Relaxed surfaces of La3CuO (Cmcm)

Miller indices refer to the conventional cell with roughly a = 3.8 Å, b = 12.7 Å, c = 10.0 Å. A slab's termination, or an adsorbate's site, needn't be the most stable one. Unless it was free, the lattice is the bulk crystal's, which may come from another functional.

A (010) slab with O added as an adsorbate (8 Cu, 24 La and 9 O atoms), relaxed in RPBE with the first 22 atoms held:
41
Lattice="7.7767 0 0 0 10.1467 0 0 0 28.518" pbc="T T F"
O 0 5.46 7.091
O 3.888 5.46 7.091
La 0 7.687 7.65
La 3.888 7.687 7.65
La 1.944 4.435 7.783
La 5.833 4.435 7.783
La 1.944 0.787 8.663
La 5.833 0.787 8.663
Cu 0 2.693 9.816
Cu 3.888 2.693 9.816
Cu 1.944 7.514 9.839
Cu 5.833 7.514 9.839
La 0 5.454 11.278
La 3.888 5.454 11.278
La 0 9.41 11.36
La 3.888 9.41 11.36
La 1.944 2.305 12.238
La 5.833 2.305 12.238
O 1.944 4.932 12.796
O 5.833 4.932 12.796
O 1.944 10.006 13.222
O 5.833 10.006 13.222
La 1.939 7.389 13.781
La 5.837 7.389 13.781
La 0 4.311 14.601
La 3.888 4.344 14.628
La 0 0.378 14.732
La 3.888 0.397 14.731
Cu 1.891 2.439 16.14
Cu 5.885 2.439 16.14
Cu 0 7.787 16.213
Cu 3.888 7.814 16.202
La 1.866 5.921 17.605
La 5.91 5.921 17.605
La 3.888 2.638 18.241
La 1.943 9.58 18.251
La 5.834 9.58 18.251
La 0 2.675 18.429
O 0 5.006 18.513
O 3.888 0.462 18.931
O 0 0.34 19.004

A (010) slab with H added as an adsorbate (8 Cu, 1 H, 24 La and 8 O atoms), relaxed in RPBE with the first 22 atoms held:
41
Lattice="7.7767 0 0 0 10.1467 0 0 0 28.518" pbc="T T F"
O 0 5.46 7.091
O 3.888 5.46 7.091
La 0 7.687 7.65
La 3.888 7.687 7.65
La 1.944 4.435 7.783
La 5.833 4.435 7.783
La 1.944 0.787 8.663
La 5.833 0.787 8.663
Cu 0 2.693 9.816
Cu 3.888 2.693 9.816
Cu 1.944 7.514 9.839
Cu 5.833 7.514 9.839
La 0 5.454 11.278
La 3.888 5.454 11.278
La 0 9.41 11.36
La 3.888 9.41 11.36
La 1.944 2.305 12.238
La 5.833 2.305 12.238
O 1.944 4.932 12.796
O 5.833 4.932 12.796
O 1.944 10.006 13.222
O 5.833 10.006 13.222
La 1.925 7.382 13.774
La 5.856 7.381 13.776
La 3.895 4.313 14.633
La 0.001 0.411 14.721
La 0.01 4.337 14.66
La 3.888 0.358 14.753
Cu 1.983 2.445 16.189
Cu 5.805 2.446 16.185
Cu 3.891 7.73 16.203
Cu 0.004 7.799 16.202
La 5.871 5.846 17.343
La 1.916 5.851 17.348
H 0.002 7.545 18.035
La 5.849 9.471 18.247
La 0.003 2.595 18.338
La 1.936 9.473 18.251
La 3.895 2.578 18.411
O 0.003 0.38 18.936
O 3.894 0.352 18.927

A (010) slab with CO added as an adsorbate (1 C, 8 Cu, 24 La and 9 O atoms), relaxed in RPBE with the first 22 atoms held:
42
Lattice="7.7767 0 0 0 10.1467 0 0 0 28.518" pbc="T T F"
O 0 5.46 7.091
O 3.888 5.46 7.091
La 0 7.687 7.65
La 3.888 7.687 7.65
La 1.944 4.435 7.783
La 5.833 4.435 7.783
La 1.944 0.787 8.663
La 5.833 0.787 8.663
Cu 0 2.693 9.816
Cu 3.888 2.693 9.816
Cu 1.944 7.514 9.839
Cu 5.833 7.514 9.839
La 0 5.454 11.278
La 3.888 5.454 11.278
La 0 9.41 11.36
La 3.888 9.41 11.36
La 1.944 2.305 12.238
La 5.833 2.305 12.238
O 1.944 4.932 12.796
O 5.833 4.932 12.796
O 1.944 10.006 13.222
O 5.833 10.006 13.222
La 1.925 7.41 13.766
La 5.852 7.41 13.766
La 3.888 4.331 14.495
La 0 4.258 14.625
La 3.888 0.406 14.72
La 0 0.33 14.898
Cu 0 7.36 16.134
Cu 2.231 2.599 16.235
Cu 5.545 2.599 16.235
Cu 3.888 7.618 16.175
O 0 0.239 17.485
La 1.916 5.659 17.627
La 5.861 5.659 17.627
La 1.899 9.159 18.139
La 5.877 9.159 18.139
La 0 2.375 18.167
C 0 7.298 18.408
La 3.888 2.164 18.743
O 0 5.962 18.943
O 3.888 10.127 19.022

A (010) slab with CO added as an adsorbate (1 C, 8 Cu, 24 La and 9 O atoms), relaxed in RPBE with the first 22 atoms held:
42
Lattice="7.7767 0 0 0 10.1467 0 0 0 28.518" pbc="T T F"
O 0 5.46 7.091
O 3.888 5.46 7.091
La 0 7.687 7.65
La 3.888 7.687 7.65
La 1.944 4.435 7.783
La 5.833 4.435 7.783
La 1.944 0.787 8.663
La 5.833 0.787 8.663
Cu 0 2.693 9.816
Cu 3.888 2.693 9.816
Cu 1.944 7.514 9.839
Cu 5.833 7.514 9.839
La 0 5.454 11.278
La 3.888 5.454 11.278
La 0 9.41 11.36
La 3.888 9.41 11.36
La 1.944 2.305 12.238
La 5.833 2.305 12.238
O 1.944 4.932 12.796
O 5.833 4.932 12.796
O 1.944 10.006 13.222
O 5.833 10.006 13.222
La 1.927 7.385 13.822
La 5.816 7.395 13.771
La 3.88 4.296 14.568
La 7.77 4.292 14.593
La 3.911 0.415 14.745
La 0.004 0.417 14.754
Cu 2.012 2.409 16.135
Cu 3.965 7.748 16.19
Cu 7.488 7.725 16.209
Cu 5.933 2.519 16.263
La 1.781 5.865 17.414
La 5.459 5.748 17.686
La 2.101 9.44 18.249
La 6.049 9.506 18.275
La 3.994 2.459 18.556
La 0.41 2.707 18.646
O 3.493 4.861 18.923
O 0.213 0.358 18.989
O 4.049 0.124 19.052
C 2.295 4.134 19.055

A (130) slab (8 Cu, 24 La and 8 O atoms, net moment 2.5 μB), relaxed in r2SCAN:
40
Lattice="8.5971 0 0 0 9.9274 0 0 0 25.6689" pbc="T T F"
La 5.222 7.446 8.118
La 8.297 5.515 8.216
La 8.297 9.376 8.216
Cu 2.078 7.446 8.318
O 5.947 5.096 8.603
O 5.947 9.795 8.603
La 3.478 0.555 9.011
La 3.478 4.409 9.011
La 6.429 2.482 9.083
Cu 0.89 2.482 9.301
Cu 8.457 7.446 10.393
La 2.866 7.446 10.96
La 5.943 5.601 11.168
La 5.943 9.29 11.168
O 3.37 0.052 11.4
O 3.37 4.912 11.4
La 0.852 0.567 11.678
La 0.852 4.397 11.678
La 4.053 2.482 12.018
Cu 7.117 2.482 11.982
La 0.092 7.446 13.651
Cu 5.625 7.446 13.687
La 3.293 5.531 13.991
La 3.293 9.36 13.991
O 0.775 5.015 14.269
O 0.775 9.876 14.269
La 6.8 0.638 14.5
La 6.8 4.326 14.5
La 1.28 2.482 14.709
Cu 4.286 2.482 15.276
Cu 3.255 7.446 16.368
La 6.313 7.446 16.586
La 0.667 5.518 16.658
La 0.667 9.373 16.658
O 6.795 0.132 17.066
O 6.795 4.831 17.066
Cu 2.067 2.482 17.351
La 4.446 0.551 17.453
La 4.446 4.413 17.453
La 7.52 2.482 17.551

A (112) slab (8 Cu, 24 La and 8 O atoms, net moment 5 μB), relaxed in r2SCAN with the first 14 atoms held:
40
Lattice="6.6329 0 0 2.2551 12.3814 0 0 0 27.5051" pbc="T T F"
La 5.829 6.116 12.073
La 2.117 8.29 12.282
La 5.643 9.841 12.257
La 8.564 12.014 12.466
La 0.99 3.084 13.016
Cu 3.007 5.422 13.004
O 5.505 1.769 13.753
O 6.633 7.96 13.753
La 3.388 0.454 14.489
Cu 3.626 10.497 14.501
La 4.701 3.905 15.039
La 7.622 6.079 15.248
La 4.516 7.63 15.223
La 7.437 9.803 15.432
O 2.238 12.178 8.639
La 5.56 4.782 8.678
Cu 3.634 2.671 8.885
La 3.134 10.171 9.144
La 6.677 11.992 9.242
La 6.759 8.282 9.29
La 0.768 1.783 9.445
La 2.138 5.284 10.049
Cu 4.085 7.432 10.062
O 6.578 3.98 10.686
O 7.824 10.203 10.702
Cu 2.477 0.328 11.544
La 4.506 2.631 11.547
La 6.455 0.886 15.93
Cu 1.832 3.239 15.984
O 5.485 5.764 16.749
O 6.651 11.882 16.919
Cu 2.481 8.32 17.438
La 4.438 10.625 17.492
La 3.583 1.807 17.896
La 3.391 5.585 18.101
La 6.586 3.901 18.175
La 6.355 7.56 18.399
Cu 0.836 0.94 18.568
O 6.013 9.725 18.977
La 7.636 11.21 19.005

A (132) slab (10 Cu, 30 La and 10 O atoms, net moment 2.3 μB), relaxed in r2SCAN:
50
Lattice="8.5971 0 0 -3.3775 11.4516 0 0 0 27.0286" pbc="T T F"
La 4.483 9.267 7.897
La 0.578 2.014 8.017
Cu 3.505 2.039 8.282
O 0.033 4.307 8.613
La 6.069 3.569 8.71
La 2.477 5.034 8.662
O 2.66 9.911 8.96
La 0.186 10.32 8.969
La -0.712 6.651 9.244
Cu 4.895 6.742 9.281
Cu 1.116 0.287 10.306
La 6.636 0.488 10.281
La 2.476 8.091 10.636
O -0.01 8.631 10.757
O 5.939 2.908 11.043
La 3.446 2.161 11.063
La -0.113 3.561 11.163
La -2.48 8.977 11.512
Cu 2.341 5.299 11.658
La 5.363 5.323 11.874
La 0.581 10.483 12.74
La -0.165 6.781 12.865
Cu 3.646 10.362 12.858
La 0.846 0.772 13.449
O 3.378 1.457 13.514
O 5.987 7.183 13.514
La 5.909 2.143 13.579
Cu -0.268 4.004 14.171
La 3.543 7.585 14.163
La 2.797 3.883 14.289
La -1.985 9.044 15.155
Cu 1.037 9.067 15.371
La 5.858 5.389 15.516
La 3.491 10.806 15.866
O 0.816 0.007 15.986
La 3.309 0.753 15.965
O 3.388 5.736 16.271
La 0.902 6.275 16.393
La 0.119 2.427 16.748
Cu 5.639 2.628 16.723
Cu -1.517 7.624 17.747
La 4.09 7.716 17.785
La 3.191 4.046 18.059
O 0.717 4.456 18.068
La -2.692 10.797 18.318
La 0.901 9.332 18.366
O 3.345 10.059 18.415
Cu 3.25 0.876 18.746
La 6.177 0.901 19.012
La -1.106 5.099 19.132

A (023) slab (8 Cu, 24 La and 8 O atoms, net moment 2.5 μB), relaxed in r2SCAN with the first 18 atoms held:
40
Lattice="3.8676 0 0 1.9338 21.4675 0 0 0 26.656" pbc="T T F"
La 1.934 16.474 11.156
La 1.934 10.112 11.329
La 1.934 20.778 11.295
O 1.934 1.035 11.501
La 3.868 2.759 11.707
La 3.868 13.425 11.672
La 3.868 7.063 11.846
Cu 3.868 18.567 12.248
O 1.934 14.581 12.968
Cu 3.868 10.595 13.688
La 1.934 0.632 14.09
La 1.934 4.936 14.229
La 3.868 15.737 14.263
O 3.868 6.66 14.435
La 1.934 8.384 14.641
La 1.934 19.051 14.606
La 1.934 12.688 14.78
Cu 3.868 2.725 15.182
La 3.868 10.887 8.26
La 3.868 15.045 8.355
Cu 1.934 20.68 8.407
O 1.934 16.656 8.533
La 3.868 4.666 8.577
La 3.868 18.452 8.624
La 1.934 7.899 8.761
La 1.934 1.414 8.921
Cu 1.934 12.865 9.388
O 3.868 9.056 10.013
Cu 1.934 4.973 10.742
O 3.868 20.173 15.964
Cu 1.934 16.233 16.549
La 3.868 6.233 17.027
La 1.934 21.177 17.184
La 3.868 10.732 17.315
O 1.934 12.467 17.392
Cu 1.934 8.463 17.523
La 3.868 14.092 17.597
La 3.868 18.221 17.635
La 1.934 3.213 17.731
O 3.868 4.283 18.302

A (001) slab (8 Cu, 24 La and 8 O atoms, net moment 1.3 μB), relaxed in r2SCAN:
40
Lattice="3.8676 0 0 0 12.6894 0 0 0 35.4948" pbc="T T F"
O 0 11.994 8.172
La 1.934 10.821 8.293
La 0 4.389 8.791
La 0 0.725 10.114
La 1.934 7.214 10.344
Cu 1.934 3.172 10.52
Cu 0 9.472 10.509
La 1.934 11.121 12.131
La 0 4.891 12.301
O 0 0.142 12.659
O 1.934 6.461 12.857
La 1.934 1.689 13.255
La 0 8.084 13.51
La 0 11.924 15.143
Cu 0 3.168 15.242
La 1.934 5.555 15.341
Cu 1.934 9.523 15.412
La 1.934 1.651 17.072
La 0 7.955 17.269
O 0 0.012 17.65
O 1.934 6.333 17.845
La 1.934 11.079 18.226
La 0 4.694 18.422
Cu 0 9.511 20.083
La 0 0.789 20.154
Cu 1.934 3.177 20.253
La 1.934 7.11 20.352
La 1.934 10.95 21.985
La 0 4.655 22.239
O 0 12.573 22.637
O 1.934 6.203 22.836
La 1.934 1.454 23.193
La 0 7.913 23.363
Cu 0 3.172 24.975
Cu 1.934 9.562 24.986
La 0 11.82 25.151
La 1.934 5.619 25.38
La 1.934 1.956 26.704
La 0 8.213 27.202
O 1.934 7.04 27.323

A (112) slab (8 Cu, 24 La and 8 O atoms, net moment 4 μB), relaxed in r2SCAN with the first 16 atoms held:
40
Lattice="6.6329 0 0 2.2551 12.3814 0 0 0 26.7686" pbc="T T F"
La 3.388 0.454 11.523
Cu 3.626 10.497 11.535
La 4.701 3.905 12.073
La 7.622 6.079 12.282
La 4.516 7.63 12.257
La 7.437 9.803 12.466
La 6.495 0.873 13.016
Cu 1.879 3.211 13.004
O 5.505 5.749 13.753
O 6.633 11.94 13.753
Cu 2.498 8.287 14.501
La 4.516 10.625 14.489
La 3.574 1.695 15.039
La 6.495 3.868 15.248
La 3.388 5.419 15.223
La 6.309 7.592 15.432
La 4.439 2.578 8.474
O 6.092 4.013 8.507
O 7.765 10.008 8.659
Cu 2.42 0.442 8.878
La 5.74 6.153 9.138
La 2.062 8.025 9.179
La 5.566 9.845 9.229
La 8.529 11.979 9.48
La 1.033 3.119 9.998
Cu 3.03 5.299 10.097
O 5.478 1.857 10.565
O 6.69 8.021 10.702
La 7.636 11.06 15.928
Cu 0.734 1.04 15.995
O 4.331 3.556 16.76
O 5.531 9.728 16.819
La 3.294 8.444 17.439
Cu 1.384 6.193 17.511
La 4.688 11.915 17.951
La 2.264 3.443 18.139
La 5.483 1.739 18.174
La 5.297 5.371 18.267
Cu 8.468 11.109 18.626
La 6.535 8.977 18.813

A (113) slab (10 Cu, 30 La and 10 O atoms, net moment 3.3 μB), relaxed in r2SCAN with the first 19 atoms held:
50
Lattice="6.6329 0 0 -3.2502 14.8907 0 0 0 27.5189" pbc="T T F"
O 0 3.309 11.52
Cu 4.134 7.038 11.514
Cu -0.752 14.471 11.525
La 0.138 11.517 11.662
La 4.516 1.874 11.979
La 3.059 13.605 12.3
O 1.128 9.376 12.753
La -0.804 5.146 13.206
La 0.99 1.987 13.526
La 2.117 7.235 13.844
O 5.505 0.552 13.986
Cu 3.007 4.281 13.98
Cu -1.879 11.714 13.992
La -0.99 8.759 14.128
La 0.138 14.007 14.446
La 1.931 10.848 14.766
O 0 6.618 15.219
La 4.701 2.389 15.673
La 3.245 14.12 15.993
La 1.239 10.622 8.457
La 3.004 7.23 8.633
O 3.389 14.539 8.613
La -2.368 12.471 8.739
Cu -1.63 9.634 9.143
La 1.184 14.275 9.13
Cu 3.709 2.527 9.331
O 1.201 6.111 9.412
La -0.696 4.586 9.519
La 0.82 1.399 9.825
O 2.277 12.188 10.202
La 0.266 7.962 10.77
La 2.295 4.708 11.138
La 3.193 9.955 11.394
La 1.071 4.443 16.342
Cu 1.873 1.517 16.457
La 4.605 6.021 16.608
Cu 3.6 8.971 16.641
O 1.087 12.612 16.581
La -1.19 11.274 16.851
La 0.876 8.001 17.23
O 5.544 3.837 17.732
La 0.279 14.61 18.071
La 1.83 11.422 18.529
O -0.034 9.886 18.572
La 0 1.726 18.741
Cu -2.542 13.47 18.651
Cu 2.783 6.232 18.85
La 3.473 3.424 19.062
La -1.843 8.762 19.379
La -0.104 5.266 19.54

A (011) slab (6 Cu, 18 La and 6 O atoms, net moment 0.3 μB), relaxed in r2SCAN with the first 12 atoms held:
30
Lattice="3.8676 0 0 0 16.1113 0 0 0 27.321" pbc="T T F"
La 0 1.038 11.682
La 1.934 4.13 11.729
La 1.934 8.337 12.649
Cu 0 13.999 13.149
O 1.934 1.939 13.166
Cu 0 5.989 13.184
O 0 9.994 13.166
La 1.934 11.652 13.683
La 1.934 15.859 14.603
La 0 2.839 14.651
La 1.934 6.035 15.592
La 0 9.127 15.639
La 0 15.028 7.9
La 0 3.079 8.747
O 1.934 4.779 9.216
Cu 1.934 0.706 9.285
La 0 6.463 9.523
O 0 13.369 9.497
Cu 1.934 8.784 9.827
La 0 10.935 10.574
La 1.934 13.95 10.811
La 0 13.416 16.7
Cu 1.934 2.849 16.999
Cu 1.934 10.98 17.031
O 1.934 15.189 17.022
O 0 6.888 17.113
La 0 0.502 17.653
La 0 4.656 18.359
La 1.934 7.717 18.534
La 0 10.858 19.172

A (012) slab (10 Cu, 30 La and 10 O atoms, net moment 1.8 μB), relaxed in r2SCAN with the first 16 atoms held:
50
Lattice="3.8676 0 0 0 27.2514 0 0 0 27.2176" pbc="T T F"
La 0 23.514 11.604
Cu 0 12.033 12.443
La 1.934 20.538 12.445
La 0 17.207 12.461
Cu 1.934 25.712 12.464
La 1.934 14.231 13.303
La 1.934 6.465 13.589
O 0 8.201 13.609
La 1.934 9.937 13.628
O 0 21.827 13.609
La 1.934 2.171 13.915
Cu 0 4.369 14.775
Cu 1.934 17.941 14.754
La 1.934 23.115 14.772
La 0 26.447 14.757
La 0 20.14 15.614
La 0 5.615 8.291
Cu 0 0.171 8.401
La 1.934 2.409 8.657
La 1.934 25.209 8.833
La 1.934 21.82 8.947
O 0 23.436 8.972
La 1.934 17.711 9.369
O 0 10.189 9.512
La 1.934 11.295 9.952
La 0 14.812 10.142
Cu 0 19.81 10.212
Cu 1.934 6.032 10.363
La 0 8.374 10.992
O 1.934 15.939 11.236
La 0 0.428 11.281
O 1.934 2.246 11.253
La 0 3.859 11.352
La 0 12.543 15.865
La 0 15.974 15.937
O 1.934 0.463 15.981
O 1.934 14.156 15.965
La 0 8.029 16.226
Cu 1.934 10.37 16.854
Cu 0 23.844 17.006
La 0 1.59 17.076
La 1.934 5.108 17.266
O 0 6.213 17.706
La 1.934 25.942 17.849
O 0 20.217 18.246
La 1.934 21.834 18.271
La 1.934 18.445 18.384
La 1.934 13.993 18.56
Cu 0 16.231 18.816
La 0 10.787 18.927

A (110) slab (6 Cu, 18 La and 6 O atoms, net moment 1.6 μB), relaxed in r2SCAN with the first 10 atoms held:
30
Lattice="6.6329 0 0 0 9.9274 0 0 0 25.7917" pbc="T T F"
La 6.495 5.578 11.52
La 6.495 9.313 11.52
Cu 1.371 2.482 11.979
La 3.574 7.446 12.651
O 4.378 0 12.896
O 4.378 4.964 12.896
La 5.182 2.482 13.141
Cu 0.752 7.446 13.812
La 2.261 0.614 14.272
La 2.261 4.35 14.272
La 0.781 5.34 7.944
La 0.781 9.551 7.944
Cu 1.9 2.482 8.932
La 4.634 7.446 8.967
O 5.537 5.08 9.195
O 5.537 9.811 9.195
La 5.784 2.482 9.344
Cu 1.778 7.446 9.739
La 3.318 0.541 10.645
La 3.318 4.422 10.645
La 5.437 5.505 15.147
La 5.437 9.386 15.147
Cu 0.344 2.482 16.053
La 2.971 7.446 16.447
O 3.218 0.117 16.597
O 3.218 4.847 16.597
La 4.121 2.482 16.824
Cu 0.223 7.446 16.86
La 1.342 0.376 17.848
La 1.342 4.588 17.848

A (133) slab (10 Cu, 30 La and 10 O atoms, net moment 2.5 μB), relaxed in r2SCAN with the first 19 atoms held:
50
Lattice="8.5971 0 0 -0.7677 13.1101 0 0 0 26.6686" pbc="T T F"
La -0.106 2.576 11.323
La 2.503 7.269 11.602
La 3.23 10.891 12.143
Cu 2.32 4.253 12.239
O 0 7.517 12.254
Cu 6.277 10.782 12.268
La 5.367 4.144 12.365
La 6.094 7.766 12.906
La 0.106 12.459 13.184
O 3.378 0.03 13.334
La 5.881 0.712 13.485
La -0.106 5.404 13.763
La 0.62 9.026 14.304
Cu 8.307 2.388 14.4
O 5.987 5.653 14.415
Cu 3.667 8.918 14.43
La 2.757 2.28 14.526
La 3.484 5.902 15.067
La 6.094 10.595 15.345
La 0.533 1.912 7.893
Cu 3.39 1.701 8.317
La 2.53 11.622 8.531
O 4.702 11.116 8.559
La 6.011 3.04 8.962
O 0.106 3.851 9.053
La 4.812 8.948 9.199
La 2.593 4.582 9.266
La 5.849 12.733 9.855
O 2.76 9.624 10.109
Cu 0.294 12.853 10.126
La 7.981 5.998 10.194
Cu 5.019 6.066 10.194
La 0.071 9.658 10.771
La 3.467 1.235 11.064
O 5.99 1.892 11.116
O 0.013 11.272 15.553
La 2.502 11.94 15.559
La 5.916 3.578 15.974
Cu 1.004 7.103 16.516
La 6.633 7.22 16.468
La 0.092 0.416 16.641
Cu 5.654 0.414 16.593
O 3.333 3.561 16.603
La 1.302 4.338 17.383
La 3.437 8.651 17.416
O 5.866 9.42 17.634
La -0.025 10.181 17.722
La 3.516 1.511 18.06
Cu 2.62 11.504 18.325
La 5.479 11.447 18.747
